Relaxed structures from a DFT study of an adlayer of CH2CHCH2 on Ir(211)

They can include metastable forms and reference structures, such as a clean host or a free molecule. Learned potentials proposed many of the starting structures, and made any amorphous part.

A slab (C18H30Ir72), relaxed in rev-vdW-DF2 with the first 36 atoms held:
120
Lattice="10.5678 0 0 -2.1136 10.3543 0 0 0 27.5" pbc="T T F"
Ir 9.511 0.863 6
Ir 7.397 2.589 6
Ir 5.284 4.314 6
Ir 3.17 6.04 6
Ir 1.057 7.766 6
Ir -1.057 9.492 6
Ir 3.523 0 6.788
Ir 1.409 1.726 6.788
Ir -0.705 3.451 6.788
Ir 7.75 5.177 6.788
Ir 5.636 6.903 6.788
Ir 3.523 8.629 6.788
Ir 5.988 0.863 7.575
Ir 3.875 2.589 7.575
Ir 1.761 4.314 7.575
Ir -0.352 6.04 7.575
Ir 8.102 7.766 7.575
Ir 5.988 9.492 7.575
Ir 0 0 8.363
Ir 8.454 1.726 8.363
Ir 6.341 3.451 8.363
Ir 4.227 5.177 8.363
Ir 2.114 6.903 8.363
Ir 0 8.629 8.363
Ir 2.466 0.863 9.151
Ir 0.352 2.589 9.151
Ir 8.806 4.314 9.151
Ir 6.693 6.04 9.151
Ir 4.579 7.766 9.151
Ir 2.466 9.492 9.151
Ir 7.045 0 9.938
Ir 4.932 1.726 9.938
Ir 2.818 3.451 9.938
Ir 0.705 5.177 9.938
Ir -1.409 6.903 9.938
Ir 7.045 8.629 9.938
Ir 9.501 0.855 10.689
Ir 7.383 2.576 10.696
Ir 5.274 4.309 10.708
Ir 3.166 6.026 10.701
Ir 1.049 7.757 10.696
Ir -1.066 9.484 10.698
Ir 3.497 0.001 11.486
Ir 1.4 1.713 11.497
Ir 9.841 3.442 11.516
Ir 7.743 5.167 11.497
Ir 5.621 6.885 11.518
Ir 3.514 8.607 11.47
Ir 5.982 0.884 12.277
Ir 1.774 4.306 12.29
Ir -0.353 6.059 12.316
Ir 8.097 7.758 12.296
Ir 6.011 9.476 12.304
Ir 3.861 2.596 12.366
Ir 8.449 1.707 13.047
Ir 6.34 3.435 13.041
Ir 8.433 10.342 13.028
Ir 4.214 5.185 13.07
Ir 2.116 6.903 13.077
Ir 0.013 8.608 13.06
Ir 2.463 9.486 13.745
Ir 0.348 2.563 13.823
Ir 6.658 6.006 13.832
Ir 2.429 0.82 13.895
Ir 8.816 4.285 13.866
Ir 4.556 7.813 13.877
Ir 7.01 0.002 14.541
Ir 4.907 1.667 14.624
Ir 2.86 3.537 14.649
Ir 0.7 5.167 14.563
Ir -1.387 6.907 14.589
Ir 7.028 8.646 14.606
H -1.007 9.426 15.451
H 7.682 2.662 15.596
H 5.629 4.285 15.604
H 9.931 1.035 15.727
H 3.916 6.404 15.717
C -0.233 10.136 15.707
C 0.209 1.726 15.765
C 8.29 3.53 15.808
C 6.306 5.129 15.758
C 4.051 7.471 15.914
H 1.912 7.918 15.933
C 1.524 1.115 15.959
C 7.664 4.768 16.056
H 0.648 9.721 16.195
H 9.174 3.346 16.409
H 5.885 5.893 16.413
H 0.039 2.521 16.493
C 2.824 7.98 16.545
C 7.031 0.612 16.55
C 5.939 1.599 16.618
H 2.231 1.675 16.558
C 3.4 4.222 16.632
C 1.007 5.149 16.644
H 4.922 7.625 16.569
C 4.596 1.156 16.688
C 1.997 4.083 16.747
H 3.816 5.224 16.654
H 8.248 5.449 16.662
C -1.207 7.395 16.656
C 7.962 7.774 16.692
C 7.381 9.076 16.676
H 4.439 0.087 16.81
H 8.015 1.006 16.834
H 6.169 2.625 16.915
H -0.469 8.172 16.861
H 8.031 9.934 16.854
H 1.357 6.138 16.965
H 7.267 6.985 16.97
H 0.066 4.88 17.146
H 4.681 10.053 17.118
H 3.875 1.776 17.218
H 1.63 3.159 17.188
H 4.03 3.506 17.158
H -0.98 6.499 17.24
H 6.425 9.146 17.196
C 2.731 8.377 17.826
H 1.774 8.658 18.274
H 3.608 8.419 18.479

A slab (C21H35Ir72), relaxed in rev-vdW-DF2 with the first 36 atoms held:
128
Lattice="10.5678 0 0 -2.1136 10.3543 0 0 0 27.5" pbc="T T F"
Ir 9.511 0.863 6
Ir 7.397 2.589 6
Ir 5.284 4.314 6
Ir 3.17 6.04 6
Ir 1.057 7.766 6
Ir -1.057 9.492 6
Ir 3.523 0 6.788
Ir 1.409 1.726 6.788
Ir -0.705 3.451 6.788
Ir 7.75 5.177 6.788
Ir 5.636 6.903 6.788
Ir 3.523 8.629 6.788
Ir 5.988 0.863 7.575
Ir 3.875 2.589 7.575
Ir 1.761 4.314 7.575
Ir -0.352 6.04 7.575
Ir 8.102 7.766 7.575
Ir 5.988 9.492 7.575
Ir 0 0 8.363
Ir 8.454 1.726 8.363
Ir 6.341 3.451 8.363
Ir 4.227 5.177 8.363
Ir 2.114 6.903 8.363
Ir 0 8.629 8.363
Ir 2.466 0.863 9.151
Ir 0.352 2.589 9.151
Ir 8.806 4.314 9.151
Ir 6.693 6.04 9.151
Ir 4.579 7.766 9.151
Ir 2.466 9.492 9.151
Ir 7.045 0 9.938
Ir 4.932 1.726 9.938
Ir 2.818 3.451 9.938
Ir 0.705 5.177 9.938
Ir -1.409 6.903 9.938
Ir 7.045 8.629 9.938
Ir 9.511 0.862 10.699
Ir 7.398 2.579 10.702
Ir 5.273 4.311 10.704
Ir 3.169 6.036 10.703
Ir 1.051 7.762 10.69
Ir -1.061 9.484 10.696
Ir 1.397 1.706 11.495
Ir 9.859 3.436 11.486
Ir 7.719 5.15 11.485
Ir 5.621 6.884 11.484
Ir 3.489 8.618 11.505
Ir 1.406 10.353 11.505
Ir 5.986 0.873 12.26
Ir 3.859 2.591 12.305
Ir 1.772 4.324 12.299
Ir -0.371 6.038 12.284
Ir 8.112 7.754 12.312
Ir 6.002 9.491 12.267
Ir 2.082 6.892 13.038
Ir -0.012 8.611 13.024
Ir -2.106 10.319 13.047
Ir 6.32 3.429 13.057
Ir 8.483 1.715 13.175
Ir 4.214 5.157 13.185
Ir 0.402 2.576 13.824
Ir 8.775 4.292 13.814
Ir 6.687 6.038 13.818
Ir 4.541 7.778 13.82
Ir 2.476 0.835 13.854
Ir 2.459 9.483 13.953
Ir 4.892 10.31 14.521
Ir 5.003 1.761 14.596
Ir 0.637 5.19 14.567
Ir 9.096 6.845 14.604
Ir 6.969 8.603 14.604
Ir 2.749 3.411 14.696
C 8.796 1.91 15.282
C 4.462 5.473 15.287
C -0.346 1.709 15.598
C 8.364 3.279 15.617
H 2.796 6.794 15.633
C 3.887 6.792 15.581
H 0.854 8.151 15.612
H -0.028 0.673 15.652
H 8.087 1.097 15.721
H 3.873 4.582 15.732
C 5.886 5.434 15.662
C 1.192 9.176 15.729
C 0.162 10.226 15.744
H 7.3 3.332 15.826
H -0.839 9.785 15.794
H 6.257 4.454 15.933
C 2.512 9.385 16.171
H 8.962 3.694 16.442
H 6.12 6.165 16.445
H 2.421 0.608 16.543
H -0.02 2.259 16.492
H 4.361 7.262 16.454
H 3.091 8.545 16.529
C 0.476 5.877 16.575
C 8.586 6.362 16.646
C -0.65 6.828 16.64
H 2.76 10.326 16.638
C 5.234 2.129 16.693
C 7.124 9.159 16.679
H 7.059 10.254 16.674
H 5.204 3.225 16.761
C 2.301 3.258 16.818
H 1.226 3.455 16.831
H 8.387 5.303 16.77
H 1.422 6.33 16.895
H 7.806 6.999 17.035
H -0.464 7.852 16.978
H 4.272 1.772 17.088
H 2.441 2.211 17.117
H 8.125 8.893 17.053
H 0.275 4.977 17.179
H 5.052 9.058 17.303
H 7.321 2.026 17.426
C 6.042 8.656 17.543
C 6.313 1.629 17.574
H 2.878 5.236 17.607
C 2.963 4.161 17.792
C 6.125 0.814 18.627
C 6.143 7.839 18.608
H 5.139 0.41 18.874
C 3.609 3.782 18.905
H 7.099 7.437 18.951
H 3.734 2.731 19.176
H 5.261 7.57 19.193
H 6.951 0.53 19.281
H 4.034 4.519 19.588

A slab (C21H35Ir72), relaxed in rev-vdW-DF2 with the first 36 atoms held:
128
Lattice="10.5678 0 0 -2.1136 10.3543 0 0 0 27.5" pbc="T T F"
Ir 9.511 0.863 6
Ir 7.397 2.589 6
Ir 5.284 4.314 6
Ir 3.17 6.04 6
Ir 1.057 7.766 6
Ir -1.057 9.492 6
Ir 3.523 0 6.788
Ir 1.409 1.726 6.788
Ir -0.705 3.451 6.788
Ir 7.75 5.177 6.788
Ir 5.636 6.903 6.788
Ir 3.523 8.629 6.788
Ir 5.988 0.863 7.575
Ir 3.875 2.589 7.575
Ir 1.761 4.314 7.575
Ir -0.352 6.04 7.575
Ir 8.102 7.766 7.575
Ir 5.988 9.492 7.575
Ir 0 0 8.363
Ir 8.454 1.726 8.363
Ir 6.341 3.451 8.363
Ir 4.227 5.177 8.363
Ir 2.114 6.903 8.363
Ir 0 8.629 8.363
Ir 2.466 0.863 9.151
Ir 0.352 2.589 9.151
Ir 8.806 4.314 9.151
Ir 6.693 6.04 9.151
Ir 4.579 7.766 9.151
Ir 2.466 9.492 9.151
Ir 7.045 0 9.938
Ir 4.932 1.726 9.938
Ir 2.818 3.451 9.938
Ir 0.705 5.177 9.938
Ir -1.409 6.903 9.938
Ir 7.045 8.629 9.938
Ir 9.511 0.858 10.71
Ir 7.397 2.579 10.697
Ir 5.269 4.3 10.705
Ir 3.171 6.037 10.689
Ir 1.047 7.768 10.685
Ir -1.064 9.488 10.699
Ir 3.523 0.001 11.504
Ir 1.423 1.706 11.506
Ir 9.86 3.436 11.48
Ir 7.719 5.153 11.48
Ir 5.62 6.882 11.494
Ir 3.51 8.612 11.488
Ir 5.99 0.864 12.296
Ir 3.866 2.568 12.347
Ir 1.774 4.322 12.282
Ir -0.376 6.059 12.276
Ir 8.078 7.76 12.345
Ir 6.005 9.483 12.306
Ir 6.332 3.414 13.045
Ir 2.077 6.895 13.011
Ir -0.013 8.612 13.024
Ir -2.095 10.345 13.044
Ir 4.205 5.163 13.145
Ir 8.466 1.718 13.168
Ir 0.411 2.603 13.794
Ir 8.787 4.311 13.789
Ir 6.676 5.991 13.82
Ir 4.519 7.766 13.818
Ir 2.455 9.479 13.824
Ir 2.481 0.856 13.995
Ir 0.643 5.2 14.54
Ir 5.052 1.77 14.645
Ir 9.076 6.832 14.622
Ir 7.021 8.626 14.627
Ir 4.879 10.266 14.627
Ir 2.763 3.481 14.711
C 4.424 5.477 15.217
C 8.783 1.992 15.269
H -0.071 0.732 15.533
C -0.36 1.777 15.546
H -0.572 9.04 15.513
C 8.4 3.368 15.612
C 5.821 5.274 15.612
H 2.762 6.736 15.609
C 3.848 6.771 15.576
H 8.085 1.192 15.707
H 3.783 4.577 15.672
H 1.522 7.877 15.747
C 1.631 8.958 15.702
C 0.336 9.631 15.667
H 6.025 4.216 15.758
H 7.359 3.48 15.88
C 2.339 0.585 16.153
H -0.003 2.307 16.443
H 9.047 3.766 16.405
H 6.137 5.86 16.483
H 4.253 7.197 16.499
H 2.278 9.331 16.505
H 1.405 0.945 16.564
C 0.426 5.702 16.568
C -0.611 6.732 16.646
C 6.18 8.657 16.643
C 4.977 9.524 16.621
H 3.229 0.942 16.659
C 8.589 6.373 16.682
C 7.457 9.274 16.654
C 5.331 1.845 16.806
H 8.319 5.329 16.804
H 7.461 10.353 16.797
C 2.393 3.462 16.889
H 4.054 8.989 16.856
H 5.173 0.777 17.029
H 1.394 6.021 16.965
H 6.07 7.625 16.986
H -0.315 7.731 16.976
H 2.76 2.47 17.142
H 1.317 3.45 17.079
H 0.104 4.774 17.066
H 7.878 7.047 17.145
H 8.327 8.789 17.093
H 4.462 2.405 17.157
H 7.199 0.011 17.316
H 7.456 1.83 17.444
C 6.488 2.305 17.615
H 4.153 4.548 17.647
C 3.079 4.405 17.81
C 6.441 3.206 18.611
H 5.519 3.713 18.898
C 2.545 5.018 18.877
H 1.489 4.916 19.136
H 7.334 3.439 19.195
H 3.159 5.629 19.541

A slab (C21H35Ir72), relaxed in rev-vdW-DF2 with the first 36 atoms held:
128
Lattice="10.5678 0 0 -2.1136 10.3543 0 0 0 27.5" pbc="T T F"
Ir 9.511 0.863 6
Ir 7.397 2.589 6
Ir 5.284 4.314 6
Ir 3.17 6.04 6
Ir 1.057 7.766 6
Ir -1.057 9.492 6
Ir 3.523 0 6.788
Ir 1.409 1.726 6.788
Ir -0.705 3.451 6.788
Ir 7.75 5.177 6.788
Ir 5.636 6.903 6.788
Ir 3.523 8.629 6.788
Ir 5.988 0.863 7.575
Ir 3.875 2.589 7.575
Ir 1.761 4.314 7.575
Ir -0.352 6.04 7.575
Ir 8.102 7.766 7.575
Ir 5.988 9.492 7.575
Ir 0 0 8.363
Ir 8.454 1.726 8.363
Ir 6.341 3.451 8.363
Ir 4.227 5.177 8.363
Ir 2.114 6.903 8.363
Ir 0 8.629 8.363
Ir 2.466 0.863 9.151
Ir 0.352 2.589 9.151
Ir 8.806 4.314 9.151
Ir 6.693 6.04 9.151
Ir 4.579 7.766 9.151
Ir 2.466 9.492 9.151
Ir 7.045 0 9.938
Ir 4.932 1.726 9.938
Ir 2.818 3.451 9.938
Ir 0.705 5.177 9.938
Ir -1.409 6.903 9.938
Ir 7.045 8.629 9.938
Ir 9.507 0.859 10.706
Ir 7.393 2.57 10.703
Ir 5.276 4.307 10.698
Ir 3.169 6.041 10.695
Ir 1.053 7.766 10.685
Ir -1.06 9.485 10.696
Ir 3.522 0.001 11.502
Ir 1.409 1.721 11.481
Ir 9.855 3.433 11.48
Ir 7.724 5.148 11.476
Ir 5.621 6.887 11.491
Ir 3.498 8.621 11.515
Ir 5.987 0.85 12.322
Ir 3.879 2.58 12.307
Ir 1.775 4.332 12.288
Ir -0.372 6.045 12.282
Ir 8.094 7.759 12.338
Ir 6.002 9.476 12.305
Ir 6.333 3.412 13.044
Ir 2.079 6.896 13.03
Ir -0.016 8.611 13.018
Ir -2.091 10.346 13.024
Ir 4.217 5.162 13.135
Ir 8.454 1.714 13.183
Ir 2.472 0.876 13.829
Ir 0.404 2.591 13.789
Ir 8.795 4.301 13.796
Ir 6.681 5.997 13.798
Ir 4.536 7.754 13.828
Ir 2.461 9.483 13.974
Ir 4.992 1.773 14.636
Ir 0.648 5.195 14.557
Ir 9.075 6.812 14.63
Ir 7.059 8.622 14.624
Ir 4.918 10.265 14.638
Ir 2.769 3.426 14.697
C 4.42 5.367 15.224
C 8.765 1.986 15.3
H 0.391 8.251 15.342
H 10.395 0.632 15.413
C 10.188 1.688 15.509
H 6.103 4.159 15.622
C 5.845 5.212 15.551
H 2.793 6.672 15.568
C 3.883 6.692 15.554
C 0.894 9.184 15.6
C 2.182 0.012 15.73
C 8.484 3.385 15.651
H 8.028 1.265 15.78
H 3.818 4.49 15.754
H -0.978 10.101 15.857
H 7.487 3.561 16.033
C 2.196 9.132 16.108
H 0.042 2.1 16.437
H 9.232 3.742 16.373
H 6.17 5.766 16.442
H 2.6 8.178 16.413
H 2.535 0.673 16.523
H 4.301 7.124 16.475
C 0.503 5.848 16.577
H 1.121 3.453 16.704
C 8.599 6.298 16.686
C -0.638 6.772 16.663
C 6.277 8.634 16.652
C 7.579 9.183 16.672
C 5.135 9.566 16.658
H 2.496 9.974 16.721
C 5.209 1.843 16.796
C 2.185 3.221 16.775
H 8.41 5.239 16.806
H 7.637 10.256 16.85
H 1.441 6.323 16.888
H 6.104 7.602 16.965
H -0.444 7.789 17.015
H 4.22 9.095 17.01
H 5.689 0.901 17.065
H 4.143 1.788 17.06
H 2.252 2.166 17.062
H 7.832 6.916 17.137
H 8.422 8.641 17.086
H 0.331 4.95 17.188
H 7.468 0.088 17.285
C 5.838 2.903 17.611
H 5.363 3.883 17.611
H 2.88 5.125 17.685
C 2.771 4.05 17.86
C 6.894 2.728 18.424
H 7.409 1.768 18.514
H 7.278 3.546 19.038
C 3.109 3.579 19.068
H 3.03 2.516 19.312
H 3.488 4.237 19.852

A slab (C21H35Ir72), relaxed in rev-vdW-DF2 with the first 36 atoms held:
128
Lattice="10.5678 0 0 -2.1136 10.3543 0 0 0 27.5" pbc="T T F"
Ir 9.511 0.863 6
Ir 7.397 2.589 6
Ir 5.284 4.314 6
Ir 3.17 6.04 6
Ir 1.057 7.766 6
Ir -1.057 9.492 6
Ir 3.523 0 6.788
Ir 1.409 1.726 6.788
Ir -0.705 3.451 6.788
Ir 7.75 5.177 6.788
Ir 5.636 6.903 6.788
Ir 3.523 8.629 6.788
Ir 5.988 0.863 7.575
Ir 3.875 2.589 7.575
Ir 1.761 4.314 7.575
Ir -0.352 6.04 7.575
Ir 8.102 7.766 7.575
Ir 5.988 9.492 7.575
Ir 0 0 8.363
Ir 8.454 1.726 8.363
Ir 6.341 3.451 8.363
Ir 4.227 5.177 8.363
Ir 2.114 6.903 8.363
Ir 0 8.629 8.363
Ir 2.466 0.863 9.151
Ir 0.352 2.589 9.151
Ir 8.806 4.314 9.151
Ir 6.693 6.04 9.151
Ir 4.579 7.766 9.151
Ir 2.466 9.492 9.151
Ir 7.045 0 9.938
Ir 4.932 1.726 9.938
Ir 2.818 3.451 9.938
Ir 0.705 5.177 9.938
Ir -1.409 6.903 9.938
Ir 7.045 8.629 9.938
Ir 9.512 0.858 10.709
Ir 7.397 2.579 10.696
Ir 5.269 4.301 10.705
Ir 3.171 6.036 10.69
Ir 1.046 7.767 10.684
Ir -1.064 9.489 10.698
Ir 3.523 0 11.503
Ir 1.422 1.708 11.506
Ir 9.862 3.436 11.48
Ir 7.719 5.152 11.479
Ir 5.619 6.882 11.493
Ir 3.51 8.611 11.488
Ir 5.991 0.863 12.294
Ir 3.868 2.568 12.342
Ir 1.771 4.324 12.287
Ir -0.377 6.059 12.278
Ir 8.077 7.762 12.344
Ir 6.003 9.483 12.305
Ir 6.334 3.413 13.045
Ir 2.077 6.896 13.012
Ir -0.013 8.611 13.023
Ir -2.094 10.345 13.043
Ir 4.207 5.162 13.146
Ir 8.465 1.717 13.165
Ir 0.411 2.602 13.796
Ir 8.792 4.31 13.784
Ir 6.673 5.991 13.817
Ir 4.518 7.76 13.818
Ir 2.457 9.48 13.823
Ir 2.481 0.858 13.987
Ir 5.043 1.769 14.64
Ir 0.643 5.211 14.55
Ir 9.071 6.829 14.62
Ir 7.016 8.624 14.627
Ir 4.876 10.269 14.626
Ir 2.775 3.475 14.715
C 4.405 5.431 15.227
C 8.773 1.983 15.266
H -0.091 0.705 15.512
C 10.197 1.754 15.536
H -0.558 9.028 15.496
C 8.415 3.366 15.607
C 5.815 5.259 15.6
H 2.756 6.722 15.587
C 3.843 6.745 15.561
H 8.061 1.201 15.718
H 6.04 4.206 15.746
H 3.806 4.536 15.739
C 1.642 8.963 15.704
C 0.344 9.625 15.659
H 1.542 7.882 15.759
H 7.381 3.5 15.885
C 2.329 0.578 16.141
H -0.012 2.267 16.443
H 9.077 3.758 16.392
H 1.385 0.921 16.54
H 6.124 5.848 16.472
H 4.248 7.175 16.483
H 2.283 9.353 16.505
H 3.208 0.96 16.648
C 0.411 5.745 16.587
C -0.648 6.756 16.648
C 6.161 8.652 16.64
C 4.953 9.512 16.612
C 8.561 6.366 16.674
C 7.438 9.268 16.66
C 5.308 1.91 16.804
H 8.314 5.316 16.796
H 4.032 8.968 16.833
H 7.444 10.346 16.804
C 2.325 3.426 16.868
H 1.237 3.516 16.855
H 1.361 6.113 16.982
H 6.05 7.619 16.978
H -0.377 7.761 16.982
H 5.111 0.854 17.055
H 4.455 2.524 17.103
H 0.115 4.832 17.127
H 7.83 7.025 17.124
H 8.303 8.778 17.104
H 2.55 2.433 17.254
H 5.045 10.348 17.315
H 7.379 1.734 17.565
C 6.479 2.355 17.593
H 2.985 5.451 17.566
C 2.896 4.397 17.844
C 6.528 3.428 18.401
H 5.686 4.112 18.502
H 7.427 3.645 18.983
C 3.28 4.058 19.082
H 3.236 3.024 19.436
H 3.647 4.805 19.789

A slab (C24H40Ir72), relaxed in rev-vdW-DF2 with the first 36 atoms held:
136
Lattice="10.5678 0 0 -2.1136 10.3543 0 0 0 27.5" pbc="T T F"
Ir 9.511 0.863 6
Ir 7.397 2.589 6
Ir 5.284 4.314 6
Ir 3.17 6.04 6
Ir 1.057 7.766 6
Ir -1.057 9.492 6
Ir 3.523 0 6.788
Ir 1.409 1.726 6.788
Ir -0.705 3.451 6.788
Ir 7.75 5.177 6.788
Ir 5.636 6.903 6.788
Ir 3.523 8.629 6.788
Ir 5.988 0.863 7.575
Ir 3.875 2.589 7.575
Ir 1.761 4.314 7.575
Ir -0.352 6.04 7.575
Ir 8.102 7.766 7.575
Ir 5.988 9.492 7.575
Ir 0 0 8.363
Ir 8.454 1.726 8.363
Ir 6.341 3.451 8.363
Ir 4.227 5.177 8.363
Ir 2.114 6.903 8.363
Ir 0 8.629 8.363
Ir 2.466 0.863 9.151
Ir 0.352 2.589 9.151
Ir 8.806 4.314 9.151
Ir 6.693 6.04 9.151
Ir 4.579 7.766 9.151
Ir 2.466 9.492 9.151
Ir 7.045 0 9.938
Ir 4.932 1.726 9.938
Ir 2.818 3.451 9.938
Ir 0.705 5.177 9.938
Ir -1.409 6.903 9.938
Ir 7.045 8.629 9.938
Ir 9.514 0.851 10.692
Ir 7.384 2.575 10.699
Ir 5.268 4.298 10.703
Ir 3.163 6.03 10.695
Ir 1.042 7.766 10.702
Ir -1.07 9.48 10.712
Ir 3.5 -0.001 11.479
Ir 1.397 1.707 11.515
Ir 9.857 3.441 11.489
Ir 7.75 5.153 11.494
Ir 5.617 6.877 11.479
Ir 3.514 8.605 11.476
Ir 6.003 0.867 12.28
Ir 3.865 2.589 12.299
Ir 1.752 4.328 12.289
Ir -0.378 6.072 12.297
Ir 8.12 7.766 12.323
Ir 5.996 9.479 12.267
Ir 8.472 1.701 13.007
Ir 2.106 6.914 13.032
Ir 6.304 3.462 13.072
Ir 4.199 5.159 13.102
Ir 0.001 8.644 13.095
Ir -2.098 10.337 13.091
Ir 6.639 6.032 13.739
Ir 0.363 2.581 13.814
Ir 2.466 9.507 13.754
Ir 2.514 0.857 13.946
Ir 8.767 4.246 13.871
Ir 4.562 7.723 13.881
Ir 0.688 5.287 14.535
Ir 4.904 10.344 14.502
Ir 4.965 1.701 14.579
Ir 2.798 3.487 14.623
Ir 6.967 8.675 14.565
Ir 8.9 6.822 14.811
H 7.657 2.352 15.456
H 3.2 6.529 15.503
H 1.48 7.63 15.648
H 9.716 1.308 15.726
C 8.056 3.343 15.678
C -0.285 2.237 15.783
C 3.943 7.239 15.878
C 9.435 3.397 15.98
H 6.787 5.663 16
H -0.469 8.835 15.965
C 2.345 0.557 16.062
C 1.12 6.687 16.069
H 1.315 0.222 16.244
H 7.346 3.985 16.181
H 3.431 8.143 16.243
H 7.527 0.034 16.257
H 2.397 1.588 16.431
C -0.98 7.994 16.406
C 6.186 9.463 16.369
H 0.568 2.182 16.457
H 5.431 3.328 16.53
C 7.527 6.309 16.513
H 2.247 10.085 16.514
C 5.295 2.233 16.608
H -0.739 4.229 16.567
C -0.223 6.798 16.563
C 2.456 3.975 16.725
H 1.382 4.223 16.73
H 3.032 4.909 16.733
H 7.019 7.249 16.73
H 5.046 5.578 16.794
H 1.81 6.25 16.795
H 5.524 8.713 16.818
C 1.208 10.116 16.864
H 4.291 2.046 17.001
C 4.601 6.556 17
H 10.1 0.19 17.12
H 8.841 8.241 17.161
H -0.529 6.093 17.336
H 7.34 1.844 17.391
C 7.115 9.964 17.42
C 6.274 1.657 17.559
H 8.21 4.633 17.804
C 7.947 5.693 17.792
C 2.749 3.283 18
C 0.92 9.524 18.031
C 4.522 6.962 18.281
H 3.777 3.35 18.369
H 0.787 2.621 18.536
H 4.042 7.911 18.541
H -0.089 9.536 18.454
H 1.686 8.998 18.605
C 5.938 1.022 18.695
C 6.956 9.707 18.728
C 1.845 2.694 18.804
H 4.896 0.825 18.953
C 7.965 6.331 18.974
H 4.916 6.356 19.098
H 7.699 7.385 19.064
H 6.106 9.132 19.101
H 6.705 0.697 19.399
H 7.684 10.063 19.461
H 2.138 2.274 19.767
H 8.245 5.804 19.889

A slab (C24H40Ir72), relaxed in rev-vdW-DF2 with the first 36 atoms held:
136
Lattice="10.5678 0 0 -2.1136 10.3543 0 0 0 27.5" pbc="T T F"
Ir 9.511 0.863 6
Ir 7.397 2.589 6
Ir 5.284 4.314 6
Ir 3.17 6.04 6
Ir 1.057 7.766 6
Ir -1.057 9.492 6
Ir 3.523 0 6.788
Ir 1.409 1.726 6.788
Ir -0.705 3.451 6.788
Ir 7.75 5.177 6.788
Ir 5.636 6.903 6.788
Ir 3.523 8.629 6.788
Ir 5.988 0.863 7.575
Ir 3.875 2.589 7.575
Ir 1.761 4.314 7.575
Ir -0.352 6.04 7.575
Ir 8.102 7.766 7.575
Ir 5.988 9.492 7.575
Ir 0 0 8.363
Ir 8.454 1.726 8.363
Ir 6.341 3.451 8.363
Ir 4.227 5.177 8.363
Ir 2.114 6.903 8.363
Ir 0 8.629 8.363
Ir 2.466 0.863 9.151
Ir 0.352 2.589 9.151
Ir 8.806 4.314 9.151
Ir 6.693 6.04 9.151
Ir 4.579 7.766 9.151
Ir 2.466 9.492 9.151
Ir 7.045 0 9.938
Ir 4.932 1.726 9.938
Ir 2.818 3.451 9.938
Ir 0.705 5.177 9.938
Ir -1.409 6.903 9.938
Ir 7.045 8.629 9.938
Ir 9.498 0.855 10.688
Ir 7.38 2.569 10.705
Ir 5.267 4.292 10.709
Ir 3.16 6.027 10.692
Ir 1.049 7.754 10.687
Ir -1.078 9.475 10.698
Ir 1.386 1.714 11.474
Ir 9.857 3.436 11.49
Ir 7.751 5.17 11.476
Ir 5.621 6.873 11.483
Ir 3.522 8.598 11.476
Ir 1.401 10.346 11.457
Ir 5.99 0.874 12.331
Ir 3.894 2.6 12.322
Ir 1.762 4.321 12.296
Ir -0.38 6.056 12.298
Ir 8.12 7.777 12.328
Ir 5.984 9.479 12.274
Ir 8.458 1.702 13.028
Ir 2.104 6.894 13.025
Ir -2.109 10.337 13.049
Ir 6.335 3.467 13.066
Ir 4.222 5.159 13.09
Ir 0.012 8.644 13.054
Ir 2.469 0.87 13.745
Ir 2.455 9.466 13.737
Ir 8.782 4.267 13.839
Ir 6.705 6.036 13.767
Ir 0.377 2.566 13.887
Ir 4.575 7.695 13.882
Ir 4.889 10.3 14.53
Ir 2.771 3.482 14.619
Ir 0.691 5.266 14.553
Ir 6.967 8.667 14.571
Ir 4.846 1.628 14.686
Ir 8.998 6.845 14.875
H 8.193 2.231 15.545
H 6.658 3.137 15.539
H 3.314 6.361 15.55
H 1.687 7.516 15.49
H -0.273 9.216 15.568
H 10.107 0.739 15.686
C 8.742 3.176 15.682
C 0.171 1.616 15.809
C -0.415 2.904 15.924
C 4.047 7.105 15.876
C 1.114 6.746 16.019
H 2.814 0.679 16.11
C 5.783 2.897 16.144
H 5.205 3.82 16.2
H 7.226 5.463 16.232
C -0.795 8.46 16.159
H 1.115 1.42 16.313
H 3.542 7.975 16.308
H 4.917 9.914 16.321
H 8.268 3.793 16.446
C 6.036 9.47 16.373
C 3.843 0.871 16.476
H 0.148 3.674 16.465
C -0.137 7.263 16.534
H 2.128 9.085 16.506
H 5.351 5.519 16.605
C 2.806 3.894 16.746
C 7.922 6.197 16.667
H 3.002 4.966 16.833
H 1.702 6.236 16.79
H 5.772 8.485 16.783
H -1.552 8.857 16.843
C 4.858 6.445 16.903
H 3.748 3.386 16.96
H 7.334 7.064 16.982
C 2.186 9.986 17.121
H 3.793 1.674 17.214
H 8.787 1.013 17.308
C 6.707 10.282 17.411
H 6.736 1.467 17.507
C 6.157 2.395 17.472
H -0.457 6.815 17.47
H 9.293 4.775 17.688
C 1.883 3.479 17.824
C 8.585 5.592 17.852
H 1.715 2.403 17.951
C 4.919 6.808 18.197
C 2.539 9.868 18.411
C 7.314 9.77 18.494
C 5.863 2.997 18.636
H 4.438 7.719 18.559
H 5.274 3.917 18.678
C 1.335 4.295 18.741
H 1.49 5.377 18.723
H 7.364 8.695 18.672
H 2.766 8.894 18.847
H 5.453 6.201 18.929
H 4.694 0.382 19.071
C 8.362 5.945 19.128
H 9.896 0.064 19.237
H 7.679 6.753 19.399
H 6.213 2.59 19.587
H 0.735 3.899 19.562
H 8.853 5.42 19.949
